Relaxed structures: Fm-3m YSb(100) on R-3m Sb(0001)

5 cells of YSb(100) on 6 of Sb(0001), with [011] along [1-210]; the film is strained by +2.8% and −1.1% in the plane and +0.0% along its normal. The learned potential PET-MAD placed the film on the substrate, for up to three pairs of terminations. DFT then relaxed up to 6 Å on each side of the interface, with the rest of the substrate held and the rest of the film rigid, and the same atoms of each slab alone.

The interface (68 Sb and 20 Y atoms), relaxed in r2SCAN+rVV10:
88
Lattice="4.3296 0 0 0 22.4975 0 0 0 38.4" pbc="T T F"
Sb 0.001 0.005 6.58
Sb 2.166 3.755 6.58
Sb 0.001 7.504 6.58
Sb 2.166 11.254 6.58
Sb 0.001 15.004 6.58
Sb 2.166 18.753 6.58
Sb 2.168 1.255 8.081
Sb 0.003 5.004 8.081
Sb 2.168 8.754 8.081
Sb 0.003 12.503 8.081
Sb 2.168 16.253 8.081
Sb 0.003 20.003 8.081
Sb 0.005 2.503 10.401
Sb 2.17 6.253 10.401
Sb 0.005 10.002 10.401
Sb 2.17 13.752 10.401
Sb 0.005 17.502 10.401
Sb 2.17 21.251 10.401
Sb 0 0 11.89
Sb 2.165 3.75 11.89
Sb 0 7.499 11.89
Sb 2.165 11.249 11.89
Sb 0 14.998 11.89
Sb 2.165 18.748 11.89
Sb 2.165 1.25 14.152
Sb 0 5 14.152
Sb 2.165 8.749 14.152
Sb 0 12.499 14.152
Sb 2.165 16.248 14.152
Sb 0 19.998 14.152
Sb 2.159 21.255 15.647
Sb 0.006 2.492 15.68
Sb 2.159 6.248 15.684
Sb 0.009 10.008 15.693
Sb 2.158 13.771 15.68
Sb 4.328 17.516 15.664
Sb 2.229 18.794 17.736
Sb 4.253 22.456 17.816
Sb 4.255 15.119 17.98
Sb 2.207 3.61 18.056
Sb 4.324 7.439 18.076
Sb 2.225 11.309 18.062
Sb 0.075 19.978 19.304
Sb 2.061 16.45 19.447
Sb 2.077 1.047 19.459
Sb 2.143 8.769 19.545
Sb 0.084 12.647 19.547
Sb 0.057 4.894 19.577
Sb 3.444 2.064 22.453
Sb 3.354 6.54 22.49
Sb 3.369 10.952 22.482
Sb 3.423 15.422 22.475
Sb 3.341 19.991 22.465
Y 1.262 22.293 22.544
Y 1.202 4.311 22.606
Y 1.221 8.749 22.643
Y 1.198 13.186 22.614
Y 1.25 17.686 22.552
Y 3.4 1.999 25.582
Sb 1.226 4.247 25.649
Y 3.385 6.495 25.603
Y 3.392 10.985 25.602
Y 3.391 15.484 25.59
Sb 1.226 17.736 25.614
Y 3.392 19.992 25.587
Sb 1.233 22.247 25.611
Sb 1.222 8.74 25.674
Sb 1.227 13.232 25.652
Sb 3.391 1.99 28.669
Y 1.229 4.24 28.743
Sb 3.391 6.49 28.669
Y 1.229 8.739 28.743
Sb 3.391 10.989 28.669
Y 1.229 13.239 28.743
Sb 3.391 15.489 28.669
Y 1.229 17.738 28.743
Sb 3.391 19.988 28.669
Y 1.229 22.238 28.743
Y 3.389 1.99 31.653
Y 3.389 6.49 31.653
Y 3.389 10.989 31.653
Y 3.389 15.489 31.653
Y 3.389 19.988 31.653
Sb 1.225 4.239 31.893
Sb 1.225 8.738 31.893
Sb 1.225 13.238 31.893
Sb 1.225 17.737 31.893
Sb 1.225 22.237 31.893

The strained slab of Fm-3m YSb(100) alone (20 Sb and 20 Y atoms), relaxed in r2SCAN+rVV10:
40
Lattice="4.3296 0 0 0 22.4975 0 0 0 23.04" pbc="T T F"
Sb 3.407 1.981 6.783
Sb 3.407 6.48 6.783
Sb 3.407 10.98 6.783
Sb 3.407 15.479 6.783
Sb 3.407 19.979 6.783
Y 1.242 4.231 7.014
Y 1.243 8.73 7.014
Y 1.242 13.23 7.014
Y 1.243 17.729 7.014
Y 1.242 22.229 7.014
Y 3.41 1.98 9.929
Y 3.409 6.479 9.929
Y 3.409 10.979 9.929
Y 3.409 15.478 9.929
Y 3.409 19.978 9.929
Sb 1.244 4.229 10.016
Sb 1.244 8.729 10.016
Sb 1.244 13.228 10.016
Sb 1.244 17.728 10.016
Sb 1.244 22.227 10.016
Sb 3.411 1.977 13.025
Sb 3.411 6.477 13.025
Sb 3.411 10.976 13.025
Sb 3.411 15.476 13.025
Sb 3.411 19.975 13.025
Y 1.249 4.227 13.098
Y 1.249 8.726 13.098
Y 1.249 13.226 13.098
Y 1.249 17.725 13.098
Y 1.249 22.225 13.098
Y 3.409 1.977 16.009
Y 3.409 6.477 16.009
Y 3.409 10.976 16.009
Y 3.409 15.476 16.009
Y 3.409 19.975 16.009
Sb 1.245 4.226 16.249
Sb 1.245 8.725 16.249
Sb 1.245 13.225 16.249
Sb 1.245 17.724 16.249
Sb 1.245 22.224 16.249
